Relaxed structures from a DFT study of Cl substituting for Sc at the coincidence interface of Al3Sc(111) with two sheets of graphene

They can include metastable forms and reference structures, such as a clean host or a free molecule. Learned potentials proposed many of the starting structures, and made any amorphous part.

A periodic cell (Al81ClSc26), relaxed in r2SCAN+rVV10:
108
Lattice="12.2402 0 0 0 12.2402 0 0 0 12.2402" pbc="T T T"
Cl 0.001 0.001 0.001
Sc 4.115 0.001 0
Sc 8.126 0 0
Al 2.019 2.02 -0.001
Al 10.223 2.02 0
Al 6.121 2.051 0
Sc 0.002 4.116 0
Sc 4.098 4.098 0.001
Sc 8.145 4.098 0
Al 2.051 6.12 0
Al 6.121 6.121 0
Al 10.191 6.121 0
Sc 0 8.126 0.001
Sc 4.097 8.143 0.001
Sc 8.144 8.144 0
Al 2.019 10.221 0
Al 6.12 10.19 0
Al 10.222 10.222 0.001
Al 2.015 0.001 2.014
Al 6.121 0.001 2.049
Al 10.226 -0.001 2.014
Al 0.001 2.018 2.015
Al 4.076 2.035 2.033
Al 8.166 2.034 2.033
Al 2.034 4.075 2.033
Al 6.121 4.076 2.045
Al 10.208 4.075 2.032
Al 0 6.121 2.049
Al 4.075 6.121 2.046
Al 8.166 6.12 2.046
Al 2.033 8.166 2.033
Al 6.121 8.165 2.045
Al 10.207 8.166 2.032
Al -0.001 10.223 2.015
Al 4.075 10.207 2.034
Al 8.165 10.206 2.034
Sc 0.001 0 4.115
Sc 4.097 0.001 4.097
Sc 8.145 0 4.096
Al 2.035 2.035 4.075
Al 6.121 2.046 4.074
Al 10.207 2.034 4.075
Sc 0 4.097 4.096
Sc 4.076 4.076 4.076
Sc 8.165 4.075 4.075
Al 2.047 6.121 4.076
Al 6.121 6.12 4.076
Al 10.194 6.12 4.075
Sc 0 8.144 4.096
Sc 4.075 8.165 4.076
Sc 8.165 8.165 4.075
Al 2.034 10.208 4.075
Al 6.121 10.195 4.074
Al 10.207 10.206 4.074
Al 2.05 0.001 6.12
Al 6.121 0.001 6.12
Al 10.191 0 6.121
Al 4.074 2.047 6.12
Al 8.167 2.046 6.12
Al 0 2.051 6.121
Al 2.046 4.076 6.12
Al 6.121 4.077 6.12
Al 10.196 4.076 6.119
Al 0.001 6.121 6.12
Al 4.076 6.121 6.121
Al 8.165 6.121 6.12
Al 2.046 8.166 6.121
Al 6.121 8.165 6.12
Al 10.195 8.165 6.12
Al 0.002 10.19 6.12
Al 4.075 10.195 6.121
Al 8.167 10.195 6.12
Sc 0.001 0.001 8.126
Sc 4.096 0.001 8.144
Sc 8.145 0 8.145
Sc 0.001 4.097 8.145
Sc 0.001 8.145 8.144
Al 2.035 2.035 8.166
Al 6.121 2.046 8.166
Al 10.207 2.034 8.166
Sc 4.077 4.076 8.165
Sc 8.166 4.076 8.164
Al 2.047 6.121 8.166
Al 6.121 6.121 8.165
Al 10.195 6.121 8.165
Sc 4.076 8.166 8.165
Sc 8.166 8.165 8.164
Al 2.035 10.207 8.166
Al 6.121 10.195 8.167
Al 10.207 10.207 8.165
Al 2.015 0.002 10.227
Al 6.12 0.001 10.191
Al 10.226 0 10.227
Al 0.002 2.018 10.225
Al 4.076 2.035 10.207
Al 8.166 2.034 10.207
Al 2.035 4.076 10.208
Al 6.121 4.076 10.195
Al 10.208 4.075 10.207
Al 0.002 6.121 10.191
Al 4.076 6.121 10.195
Al 8.166 6.121 10.194
Al 2.034 8.166 10.208
Al 6.121 8.166 10.195
Al 10.207 8.166 10.208
Al 0.001 10.224 10.225
Al 4.076 10.207 10.207
Al 8.165 10.206 10.207

A periodic cell (Al54C64ClSc17), relaxed in r2SCAN+rVV10 with the first 44 atoms held:
136
Lattice="8.6554 4.9972 0 -8.6554 4.9972 0 0 0 22.6063" pbc="T T T"
C -0.731 1.244 16.466
C 2.155 1.244 16.472
C -2.894 2.493 16.453
C -0.009 2.493 16.47
C 1.433 2.492 16.475
C 4.319 2.493 16.47
C -5.058 3.741 16.466
C -2.172 3.741 16.467
C -0.73 3.742 16.472
C 2.155 3.742 16.477
C 3.598 3.743 16.466
C 6.482 3.743 16.467
C -7.221 4.992 16.475
C -4.337 4.991 16.477
C -2.893 4.991 16.479
C -0.01 4.992 16.477
C 1.433 4.992 16.479
C 4.319 4.992 16.453
C 5.761 4.992 16.453
C 8.646 4.992 16.477
C -5.058 6.242 16.475
C -2.172 6.242 16.477
C -0.73 6.241 16.475
C 2.155 6.242 16.467
C 3.598 6.241 16.453
C 6.482 6.241 16.453
C -2.894 7.49 16.472
C -0.008 7.489 16.477
C 1.434 7.49 16.472
C 4.319 7.49 16.453
C -0.73 8.739 16.479
C 2.155 8.739 16.47
Al -2.2 2.061 20.087
Al 0.738 2.064 20.078
Al -6.503 4.604 20.078
Al -0.728 4.604 20.079
Al 5.04 4.607 20.087
Al -5.081 7.057 20.078
Al -2.149 7.057 20.079
Al 0.686 7.061 20.079
Al 3.625 7.058 20.087
Sc -3.615 4.575 20.22
Sc 2.155 4.575 20.22
Sc 7.925 4.575 20.22
Al -0.729 1.253 2.288
Sc 2.157 1.257 2.287
Al -5.056 3.752 2.281
Al -2.176 3.752 2.281
Al 0.716 3.756 2.286
Al 3.593 3.755 2.292
Al 6.484 3.755 2.294
Sc 5.04 6.245 2.299
Al -3.615 6.255 2.286
Sc -0.731 6.253 2.288
Al 2.154 6.25 2.288
Al 0.706 8.754 2.285
Al -2.175 2.089 4.642
Al 0.716 2.087 4.633
Al 3.596 2.099 4.643
Al -6.494 4.585 4.625
Sc -3.615 4.591 4.63
Al -0.736 4.585 4.624
Al -2.169 7.096 4.642
Al 0.711 7.085 4.632
Al 3.602 7.086 4.644
Sc 2.154 4.598 4.658
Al 5.04 4.577 4.661
Sc 7.926 4.598 4.658
Sc -0.718 2.913 6.942
Sc 2.144 7.91 6.945
Al -3.613 2.913 7.028
Al 2.16 2.964 7.031
Al -7.932 5.408 7.008
Al -5.039 5.414 6.988
Al -2.192 5.411 6.988
Al 0.701 5.409 7.007
Sc -3.614 7.9 6.988
Al -0.735 7.961 7.031
Al 3.626 5.443 7.149
Al 6.452 5.444 7.146
Al -0.626 1.151 9.316
Sc 2.174 1.26 9.324
Al -5.133 3.827 9.316
Al -2.092 3.829 9.313
Al 2.05 6.148 9.319
Sc -0.751 6.259 9.324
Al 3.512 3.761 9.383
Al -3.616 6.215 9.439
Al -2.09 8.763 9.381
Al 0.689 3.734 9.507
Al 0.735 8.733 9.506
Cl -3.6 2.43 10.395
C 2.184 1.345 13.147
C 0.02 0.096 13.161
C -2.145 1.345 13.202
C 0.74 1.345 13.152
C -1.424 2.594 13.187
C 0.019 2.594 13.161
C 2.906 2.595 13.15
C 4.348 2.594 13.157
C -6.471 3.844 13.181
C -3.587 3.844 13.231
C -2.145 3.844 13.201
C 0.741 3.843 13.157
C 2.184 3.844 13.158
C 5.069 3.843 13.166
C 6.512 3.843 13.167
C -5.75 5.092 13.171
C -4.307 5.092 13.19
C -1.423 5.092 13.176
C 0.02 5.093 13.166
C 2.905 5.093 13.176
C 4.348 5.094 13.192
C 7.233 5.093 13.172
C -3.586 6.342 13.168
C -2.144 6.342 13.171
C 0.741 6.342 13.169
C 2.184 6.342 13.183
C 5.068 6.341 13.236
C -1.422 7.591 13.165
C 0.02 7.591 13.168
C 2.906 7.591 13.209
C 0.742 8.841 13.165
C -4.309 2.594 13.254
Al 0.735 0.432 22.509
Al -3.615 2.883 22.512
Al 2.156 2.886 22.508
Al -5.08 5.427 22.508
Al -2.149 5.428 22.508
Al 0.691 5.427 22.51
Al 3.619 5.426 22.513
Al 6.463 5.425 22.514
Al -0.731 7.884 22.509
Sc -0.729 2.916 22.565
Sc 5.04 2.914 22.569
Sc 2.155 7.913 22.564

A periodic cell (Al54C64ClSc17), relaxed in r2SCAN+rVV10 with the first 44 atoms held:
136
Lattice="8.6554 4.9972 0 -8.6554 4.9972 0 0 0 22.6063" pbc="T T T"
C -0.731 1.244 16.466
C 2.155 1.244 16.472
C -2.894 2.493 16.453
C -0.009 2.493 16.47
C 1.433 2.492 16.475
C 4.319 2.493 16.47
C -5.058 3.741 16.466
C -2.172 3.741 16.467
C -0.73 3.742 16.472
C 2.155 3.742 16.477
C 3.598 3.743 16.466
C 6.482 3.743 16.467
C -7.221 4.992 16.475
C -4.337 4.991 16.477
C -2.893 4.991 16.479
C -0.01 4.992 16.477
C 1.433 4.992 16.479
C 4.319 4.992 16.453
C 5.761 4.992 16.453
C 8.646 4.992 16.477
C -5.058 6.242 16.475
C -2.172 6.242 16.477
C -0.73 6.241 16.475
C 2.155 6.242 16.467
C 3.598 6.241 16.453
C 6.482 6.241 16.453
C -2.894 7.49 16.472
C -0.008 7.489 16.477
C 1.434 7.49 16.472
C 4.319 7.49 16.453
C -0.73 8.739 16.479
C 2.155 8.739 16.47
Al -2.2 2.061 20.087
Al 0.738 2.064 20.078
Al -6.503 4.604 20.078
Al -0.728 4.604 20.079
Al 5.04 4.607 20.087
Al -5.081 7.057 20.078
Al -2.149 7.057 20.079
Al 0.686 7.061 20.079
Al 3.625 7.058 20.087
Sc -3.615 4.575 20.22
Sc 2.155 4.575 20.22
Sc 7.925 4.575 20.22
Al -0.732 1.257 2.291
Sc 2.148 1.262 2.298
Al -5.061 3.76 2.281
Al -2.175 3.758 2.285
Al 0.714 3.76 2.292
Al 3.592 3.761 2.287
Al 6.484 3.762 2.285
Al -3.62 6.257 2.28
Sc -0.732 6.255 2.287
Al 2.152 6.254 2.285
Sc 5.04 6.258 2.287
Al 0.706 8.757 2.286
Al -2.171 2.092 4.641
Al 3.591 2.096 4.641
Al -6.504 4.601 4.644
Sc -3.617 4.596 4.628
Al -0.724 4.595 4.642
Al 5.035 4.601 4.63
Al -2.183 7.093 4.623
Al 0.706 7.096 4.632
Al 3.595 7.103 4.624
Al 0.702 2.103 4.66
Sc 2.159 4.593 4.658
Sc 7.928 4.593 4.657
Sc 5.028 2.956 6.941
Sc 2.132 7.934 6.946
Sc -0.753 2.948 6.984
Al -3.621 2.964 6.985
Al -5.075 5.443 7.022
Al -2.199 5.424 6.987
Al 0.735 5.416 7.031
Al 6.51 5.422 7.033
Al 3.584 5.457 7.005
Al -0.756 7.937 7.007
Al 0.74 0.457 7.146
Al 2.153 2.902 7.148
Al -5.048 3.69 9.309
Al 3.548 3.929 9.315
Al -3.523 6.314 9.312
Sc -0.752 6.265 9.323
Sc 5.036 6.301 9.325
Al 0.552 8.742 9.321
Al -0.776 1.211 9.38
Al -2.219 3.804 9.439
Al 0.743 3.848 9.386
Al 6.437 3.773 9.507
Al 2.136 6.314 9.504
Cl -5.484 5.715 10.396
C -2.068 1.232 13.149
C 5.144 6.229 13.143
C 0.817 1.232 13.195
C -4.233 2.482 13.168
C -1.347 2.481 13.157
C 0.095 2.481 13.169
C 2.979 2.48 13.206
C -6.396 3.731 13.21
C -3.512 3.731 13.188
C -2.069 3.731 13.168
C 0.816 3.731 13.169
C 2.259 3.73 13.175
C 5.144 3.729 13.161
C -8.56 4.98 13.178
C -4.233 4.979 13.23
C -1.347 4.98 13.171
C 0.095 4.98 13.167
C 2.98 4.979 13.161
C 4.422 4.979 13.151
C 7.308 4.98 13.157
C -6.398 6.229 13.241
C -3.512 6.228 13.201
C -2.069 6.229 13.176
C 0.816 6.229 13.168
C 2.259 6.229 13.164
C -4.233 7.477 13.19
C -1.347 7.478 13.165
C 0.095 7.478 13.17
C 2.98 7.478 13.179
C -2.069 8.728 13.158
C 0.816 8.728 13.184
C -5.676 4.978 13.255
Al 0.733 0.435 22.511
Al -3.617 2.891 22.511
Al 2.153 2.89 22.513
Al -5.085 5.433 22.509
Al -2.152 5.433 22.507
Al 0.689 5.431 22.507
Al 3.619 5.431 22.509
Al 6.461 5.431 22.509
Al -0.73 7.888 22.51
Sc -0.731 2.921 22.567
Sc 5.04 2.921 22.564
Sc 2.153 7.916 22.564

A periodic cell (Al54C64ClSc17), relaxed in r2SCAN+rVV10 with the first 44 atoms held:
136
Lattice="8.6554 4.9972 0 -8.6554 4.9972 0 0 0 22.6063" pbc="T T T"
C -0.731 1.244 16.466
C 2.155 1.244 16.472
C -2.894 2.493 16.453
C -0.009 2.493 16.47
C 1.433 2.492 16.475
C 4.319 2.493 16.47
C -5.058 3.741 16.466
C -2.172 3.741 16.467
C -0.73 3.742 16.472
C 2.155 3.742 16.477
C 3.598 3.743 16.466
C 6.482 3.743 16.467
C -7.221 4.992 16.475
C -4.337 4.991 16.477
C -2.893 4.991 16.479
C -0.01 4.992 16.477
C 1.433 4.992 16.479
C 4.319 4.992 16.453
C 5.761 4.992 16.453
C 8.646 4.992 16.477
C -5.058 6.242 16.475
C -2.172 6.242 16.477
C -0.73 6.241 16.475
C 2.155 6.242 16.467
C 3.598 6.241 16.453
C 6.482 6.241 16.453
C -2.894 7.49 16.472
C -0.008 7.489 16.477
C 1.434 7.49 16.472
C 4.319 7.49 16.453
C -0.73 8.739 16.479
C 2.155 8.739 16.47
Al -2.2 2.061 20.087
Al 0.738 2.064 20.078
Al -6.503 4.604 20.078
Al -0.728 4.604 20.079
Al 5.04 4.607 20.087
Al -5.081 7.057 20.078
Al -2.149 7.057 20.079
Al 0.686 7.061 20.079
Al 3.625 7.058 20.087
Sc -3.615 4.575 20.22
Sc 2.155 4.575 20.22
Sc 7.925 4.575 20.22
Al -0.734 1.256 2.286
Sc 2.149 1.254 2.288
Al -5.059 3.754 2.287
Al -2.181 3.754 2.292
Al 0.71 3.753 2.293
Al 3.587 3.755 2.285
Al 6.48 3.75 2.281
Al -3.621 6.248 2.288
Sc -0.735 6.244 2.298
Al 2.151 6.249 2.288
Sc 5.037 6.252 2.288
Al 0.705 8.748 2.28
Al -2.181 2.097 4.643
Al 0.71 2.096 4.643
Al 3.589 2.085 4.631
Al -6.513 4.582 4.625
Al 5.04 4.582 4.625
Sc 7.919 4.589 4.629
Al -2.174 7.083 4.644
Al 0.704 7.083 4.643
Al 3.595 7.081 4.635
Sc -3.623 4.596 4.659
Al -0.736 4.575 4.662
Sc 2.15 4.595 4.658
Sc 5.02 2.909 6.943
Sc 2.158 7.907 6.943
Al 0.685 0.412 6.987
Sc -0.737 2.901 6.988
Al -3.618 2.961 7.033
Al 2.142 2.961 7.033
Al -5.078 5.405 7.008
Al 3.6 5.405 7.009
Al 6.492 5.411 6.988
Al -0.737 7.908 7.028
Al 0.674 5.441 7.146
Al -2.152 5.44 7.15
Sc 2.123 1.256 9.326
Al 6.395 3.823 9.314
Al -3.73 6.143 9.32
Al 2.249 6.145 9.321
Sc 5.05 6.253 9.327
Al 0.779 8.819 9.312
Al -0.741 1.212 9.431
Al -2.265 3.759 9.389
Al 0.784 3.764 9.384
Al -5.091 3.729 9.499
Al 3.609 3.729 9.498
Cl -0.741 7.423 10.398
C -2.084 1.38 13.149
C 0.799 1.38 13.15
C 2.242 1.381 13.143
C -4.25 2.632 13.148
C -1.364 2.63 13.148
C 0.078 2.631 13.149
C 2.964 2.631 13.149
C 5.128 6.378 13.14
C 0.078 0.13 13.185
C 4.406 2.631 13.173
C -6.414 3.879 13.179
C -3.528 3.88 13.156
C -2.085 3.881 13.158
C 0.799 3.88 13.158
C 2.242 3.881 13.157
C 5.128 3.878 13.179
C 6.57 3.878 13.219
C -5.691 5.128 13.154
C -4.249 5.129 13.162
C -1.364 5.13 13.191
C 0.078 5.13 13.189
C 2.963 5.129 13.16
C 4.406 5.128 13.152
C 7.292 5.127 13.185
C -3.527 6.378 13.184
C -2.085 6.379 13.225
C 0.799 6.379 13.218
C 2.242 6.379 13.181
C 2.963 7.627 13.171
C 0.799 8.875 13.215
C -1.365 7.627 13.269
C 0.079 7.628 13.264
Al 0.733 0.43 22.508
Al -3.617 2.886 22.51
Al 2.151 2.885 22.509
Al -5.081 5.426 22.51
Al -2.153 5.425 22.513
Al 0.69 5.425 22.514
Al 3.617 5.428 22.51
Al 6.459 5.426 22.509
Al -0.733 7.878 22.512
Sc -0.732 2.914 22.569
Sc 5.038 2.914 22.564
Sc 2.153 7.912 22.565

A periodic cell (Al54C64ClSc17), relaxed in r2SCAN+rVV10 with the first 44 atoms held:
136
Lattice="8.6554 4.9972 0 -8.6554 4.9972 0 0 0 22.6063" pbc="T T T"
C -0.731 1.244 16.466
C 2.155 1.244 16.472
C -2.894 2.493 16.453
C -0.009 2.493 16.47
C 1.433 2.492 16.475
C 4.319 2.493 16.47
C -5.058 3.741 16.466
C -2.172 3.741 16.467
C -0.73 3.742 16.472
C 2.155 3.742 16.477
C 3.598 3.743 16.466
C 6.482 3.743 16.467
C -7.221 4.992 16.475
C -4.337 4.991 16.477
C -2.893 4.991 16.479
C -0.01 4.992 16.477
C 1.433 4.992 16.479
C 4.319 4.992 16.453
C 5.761 4.992 16.453
C 8.646 4.992 16.477
C -5.058 6.242 16.475
C -2.172 6.242 16.477
C -0.73 6.241 16.475
C 2.155 6.242 16.467
C 3.598 6.241 16.453
C 6.482 6.241 16.453
C -2.894 7.49 16.472
C -0.008 7.489 16.477
C 1.434 7.49 16.472
C 4.319 7.49 16.453
C -0.73 8.739 16.479
C 2.155 8.739 16.47
Al -2.2 2.061 20.087
Al 0.738 2.064 20.078
Al -6.503 4.604 20.078
Al -0.728 4.604 20.079
Al 5.04 4.607 20.087
Al -5.081 7.057 20.078
Al -2.149 7.057 20.079
Al 0.686 7.061 20.079
Al 3.625 7.058 20.087
Sc -3.615 4.575 20.22
Sc 2.155 4.575 20.22
Sc 7.925 4.575 20.22
Al -0.729 1.262 2.298
Sc 2.152 1.258 2.303
Al -5.059 3.756 2.33
Al -2.186 3.753 2.302
Al 0.716 3.76 2.292
Al 3.601 3.754 2.297
Al 6.488 3.756 2.293
Al -3.624 6.248 2.303
Sc -0.737 6.25 2.273
Al 2.156 6.253 2.306
Sc 5.04 6.251 2.301
Al 0.712 8.755 2.308
Al -0.732 4.582 4.624
Sc 2.181 4.578 4.636
Sc 7.929 4.621 4.639
Al -2.174 7.093 4.63
Al 0.728 7.1 4.646
Al -2.193 2.1 4.677
Al 0.725 2.095 4.679
Al -6.505 4.549 4.739
Sc -3.6 4.602 4.68
Al 5.05 4.595 4.673
Al -5.06 7.07 4.674
Al 3.56 7.106 4.737
Al 0.726 5.354 6.878
Al -0.781 7.995 6.899
Al 0.75 0.461 7.039
Sc -0.732 2.949 7.006
Al -2.167 5.428 7.046
Al 3.66 5.442 7.023
Sc -3.599 7.913 7.002
Al -3.677 2.949 7.08
Al 2.186 3 7.057
Al -5.076 5.364 7.079
Al 6.55 5.425 7.053
Cl 1.486 7.479 7.88
Sc -0.632 6.323 9.287
Sc 2.216 1.347 9.383
Al 0.813 3.865 9.445
Sc 5.14 6.276 9.385
Al -2.043 8.794 9.429
Al -0.647 1.288 9.463
Al -2.124 3.807 9.481
Al 3.643 3.835 9.453
Al -3.552 6.287 9.479
Al -4.959 3.823 9.562
Al 2.275 6.251 10.002
Al 0.737 8.896 9.963
C -2.171 1.328 13.137
C 0.713 1.329 13.144
C 2.155 1.328 13.136
C -4.336 2.579 13.148
C -1.45 2.578 13.145
C -0.009 2.578 13.148
C 2.878 2.578 13.139
C 4.32 2.578 13.146
C 5.042 3.826 13.147
C -5.777 5.075 13.149
C 4.32 5.075 13.141
C 5.042 6.325 13.132
C -0.01 0.08 13.157
C -6.499 3.827 13.164
C -3.613 3.827 13.152
C -2.172 3.827 13.152
C 0.713 3.827 13.157
C 2.155 3.826 13.152
C 6.483 3.826 13.158
C -4.335 5.076 13.153
C -1.45 5.076 13.164
C -0.009 5.076 13.171
C 2.877 5.075 13.154
C 7.205 5.075 13.153
C -3.614 6.325 13.153
C -2.172 6.325 13.165
C 0.711 6.325 13.181
C 2.154 6.326 13.165
C -1.451 7.574 13.172
C -0.01 7.573 13.181
C 2.878 7.576 13.163
C 0.713 8.823 13.165
Al 0.737 0.433 22.515
Al -3.619 2.888 22.518
Al 2.155 2.886 22.512
Al -5.083 5.426 22.516
Al -2.154 5.427 22.51
Al 0.693 5.43 22.509
Al 3.62 5.43 22.515
Al 6.461 5.43 22.513
Al -0.728 7.885 22.511
Sc -0.732 2.918 22.579
Sc 5.041 2.916 22.579
Sc 2.157 7.916 22.596

A periodic cell (Al54C64ClSc17), relaxed in r2SCAN+rVV10 with the first 44 atoms held:
136
Lattice="8.6554 4.9972 0 -8.6554 4.9972 0 0 0 22.6063" pbc="T T T"
C -0.731 1.244 16.466
C 2.155 1.244 16.472
C -2.894 2.493 16.453
C -0.009 2.493 16.47
C 1.433 2.492 16.475
C 4.319 2.493 16.47
C -5.058 3.741 16.466
C -2.172 3.741 16.467
C -0.73 3.742 16.472
C 2.155 3.742 16.477
C 3.598 3.743 16.466
C 6.482 3.743 16.467
C -7.221 4.992 16.475
C -4.337 4.991 16.477
C -2.893 4.991 16.479
C -0.01 4.992 16.477
C 1.433 4.992 16.479
C 4.319 4.992 16.453
C 5.761 4.992 16.453
C 8.646 4.992 16.477
C -5.058 6.242 16.475
C -2.172 6.242 16.477
C -0.73 6.241 16.475
C 2.155 6.242 16.467
C 3.598 6.241 16.453
C 6.482 6.241 16.453
C -2.894 7.49 16.472
C -0.008 7.489 16.477
C 1.434 7.49 16.472
C 4.319 7.49 16.453
C -0.73 8.739 16.479
C 2.155 8.739 16.47
Al -2.2 2.061 20.087
Al 0.738 2.064 20.078
Al -6.503 4.604 20.078
Al -0.728 4.604 20.079
Al 5.04 4.607 20.087
Al -5.081 7.057 20.078
Al -2.149 7.057 20.079
Al 0.686 7.061 20.079
Al 3.625 7.058 20.087
Sc -3.615 4.575 20.22
Sc 2.155 4.575 20.22
Sc 7.925 4.575 20.22
Al -0.736 1.252 2.285
Sc 2.15 1.255 2.28
Al -5.06 3.756 2.277
Al -2.182 3.753 2.284
Al 0.707 3.753 2.284
Al 3.587 3.756 2.284
Al 6.479 3.753 2.284
Al -3.622 6.249 2.285
Sc -0.741 6.248 2.3
Al 2.146 6.251 2.282
Sc 5.035 6.251 2.281
Al 0.702 8.749 2.281
Al -2.185 2.09 4.634
Al 0.705 2.095 4.628
Al 3.586 2.086 4.633
Al -6.509 4.587 4.615
Sc -3.624 4.59 4.641
Sc 2.141 4.595 4.64
Al 5.036 4.586 4.628
Sc 7.918 4.581 4.641
Al 0.698 7.084 4.643
Al 3.589 7.087 4.617
Al -0.744 4.58 4.655
Al -2.188 7.086 4.654
Sc 2.168 7.938 6.925
Al 0.706 0.423 6.961
Sc -0.745 2.896 6.971
Al 2.135 2.942 6.99
Sc 5.003 2.936 6.968
Al -3.616 2.963 7.013
Al -5.034 5.417 7.012
Al 3.582 5.428 6.966
Al 6.476 5.414 6.99
Al -2.157 5.441 7.119
Al 0.687 5.438 7.103
Al -0.734 7.906 7.105
Sc 2.144 1.246 9.304
Al 0.769 3.679 9.295
Al 6.42 3.87 9.3
Al 2.198 6.175 9.307
Sc 5.007 6.279 9.308
Al 0.659 8.86 9.31
Al -5.074 3.763 9.419
Al -2.262 3.773 9.375
Al -3.656 6.194 9.37
Al -0.752 1.223 9.48
Al 3.541 3.78 9.479
Cl 0.31 6.883 10.467
C 2.2 1.293 13.149
C 5.085 6.29 13.145
C 0.035 0.043 13.191
C -2.127 1.293 13.152
C 0.756 1.292 13.16
C -4.293 2.543 13.154
C -1.406 2.543 13.159
C 0.036 2.543 13.165
C 2.922 2.543 13.154
C 4.364 2.542 13.161
C -6.457 3.791 13.194
C -3.571 3.792 13.155
C -2.127 3.793 13.164
C 0.757 3.792 13.191
C 2.2 3.792 13.181
C 5.085 3.791 13.164
C 6.528 3.792 13.191
C -5.734 5.039 13.157
C -4.291 5.041 13.156
C -1.406 5.042 13.199
C 0.037 5.042 13.235
C 2.92 5.041 13.188
C 4.363 5.04 13.158
C 7.249 5.041 13.181
C -3.57 6.29 13.165
C -2.127 6.291 13.2
C 2.198 6.29 13.232
C -1.405 7.54 13.235
C 2.919 7.539 13.192
C 0.756 8.788 13.234
C 0.758 6.289 13.287
C 0.036 7.54 13.288
Al 0.732 0.429 22.505
Al -3.618 2.885 22.506
Al 2.151 2.886 22.506
Al -5.083 5.427 22.505
Al -2.154 5.427 22.511
Al 0.686 5.428 22.51
Al 3.614 5.429 22.507
Al 6.459 5.426 22.506
Al -0.734 7.88 22.511
Sc -0.733 2.914 22.566
Sc 5.036 2.916 22.566
Sc 2.152 7.913 22.563

A periodic cell (Al54C64ClSc17), relaxed in r2SCAN+rVV10 with the first 44 atoms held:
136
Lattice="8.6554 4.9972 0 -8.6554 4.9972 0 0 0 22.6063" pbc="T T T"
C -0.731 1.244 16.466
C 2.155 1.244 16.472
C -2.894 2.493 16.453
C -0.009 2.493 16.47
C 1.433 2.492 16.475
C 4.319 2.493 16.47
C -5.058 3.741 16.466
C -2.172 3.741 16.467
C -0.73 3.742 16.472
C 2.155 3.742 16.477
C 3.598 3.743 16.466
C 6.482 3.743 16.467
C -7.221 4.992 16.475
C -4.337 4.991 16.477
C -2.893 4.991 16.479
C -0.01 4.992 16.477
C 1.433 4.992 16.479
C 4.319 4.992 16.453
C 5.761 4.992 16.453
C 8.646 4.992 16.477
C -5.058 6.242 16.475
C -2.172 6.242 16.477
C -0.73 6.241 16.475
C 2.155 6.242 16.467
C 3.598 6.241 16.453
C 6.482 6.241 16.453
C -2.894 7.49 16.472
C -0.008 7.489 16.477
C 1.434 7.49 16.472
C 4.319 7.49 16.453
C -0.73 8.739 16.479
C 2.155 8.739 16.47
Al -2.2 2.061 20.087
Al 0.738 2.064 20.078
Al -6.503 4.604 20.078
Al -0.728 4.604 20.079
Al 5.04 4.607 20.087
Al -5.081 7.057 20.078
Al -2.149 7.057 20.079
Al 0.686 7.061 20.079
Al 3.625 7.058 20.087
Sc -3.615 4.575 20.22
Sc 2.155 4.575 20.22
Sc 7.925 4.575 20.22
Al -0.732 1.248 2.285
Sc 2.148 1.245 2.3
Al -5.059 3.748 2.284
Al 0.714 3.748 2.284
Al 3.592 3.747 2.282
Al -2.178 3.751 2.284
Al 6.485 3.751 2.277
Al -3.619 6.246 2.282
Sc -0.73 6.246 2.281
Al 2.154 6.244 2.286
Sc 5.04 6.247 2.281
Al 0.708 8.745 2.284
Al -2.178 2.078 4.634
Al 3.59 2.079 4.643
Sc -3.623 4.588 4.64
Al -0.727 4.579 4.628
Sc 2.155 4.573 4.642
Al 5.038 4.58 4.615
Sc 7.924 4.583 4.641
Al -2.175 7.08 4.617
Al 0.707 7.08 4.634
Al 3.598 7.085 4.629
Al 0.704 2.082 4.654
Al -6.507 4.573 4.656
Sc 5.062 2.931 6.925
Al -3.626 2.931 6.989
Sc -0.759 2.928 6.969
Al -2.18 5.419 6.965
Al 0.715 5.404 6.991
Al 3.6 5.41 6.963
Al 6.514 5.408 7.012
Sc 2.148 7.885 6.972
Al -0.723 7.951 7.012
Al 0.737 0.435 7.12
Al 2.16 2.898 7.108
Al -5.074 5.428 7.103
Al -4.988 3.665 9.29
Al 3.553 3.844 9.314
Al 0.662 3.86 9.302
Al -3.558 6.163 9.306
Sc 5.039 6.23 9.304
Sc -0.752 6.268 9.305
Al -0.765 1.185 9.364
Al 6.477 3.751 9.425
Al 0.631 8.758 9.371
Al -2.218 3.768 9.486
Al 2.146 6.211 9.487
Cl -5.445 6.842 10.464
C 5.09 6.352 13.148
C 0.041 0.106 13.178
C -2.122 1.355 13.154
C 0.763 1.355 13.206
C -4.287 2.606 13.157
C -1.401 2.604 13.159
C 0.041 2.605 13.183
C -6.45 3.855 13.181
C -3.566 3.854 13.17
C -2.123 3.854 13.162
C 0.762 3.853 13.189
C 2.205 3.853 13.222
C 5.09 3.852 13.2
C 6.533 3.854 13.176
C -5.73 5.104 13.221
C -4.287 5.104 13.205
C -1.402 5.103 13.169
C 0.041 5.103 13.172
C 2.926 5.102 13.187
C 4.368 5.102 13.176
C 7.254 5.102 13.165
C -3.566 6.353 13.219
C -2.124 6.353 13.185
C 0.762 6.352 13.169
C 2.205 6.352 13.166
C -1.401 7.601 13.178
C 0.041 7.602 13.171
C 2.926 7.602 13.163
C 0.762 8.851 13.175
C 2.203 1.356 13.258
C 2.925 2.606 13.275
C 4.368 2.605 13.251
Al 0.734 0.427 22.511
Al -3.617 2.885 22.507
Al 2.154 2.881 22.51
Al -5.082 5.425 22.51
Al -2.153 5.426 22.506
Al 0.691 5.424 22.506
Al 3.619 5.423 22.507
Al 6.461 5.425 22.506
Al -0.73 7.879 22.505
Sc -0.731 2.913 22.567
Sc 5.04 2.913 22.563
Sc 2.154 7.908 22.567
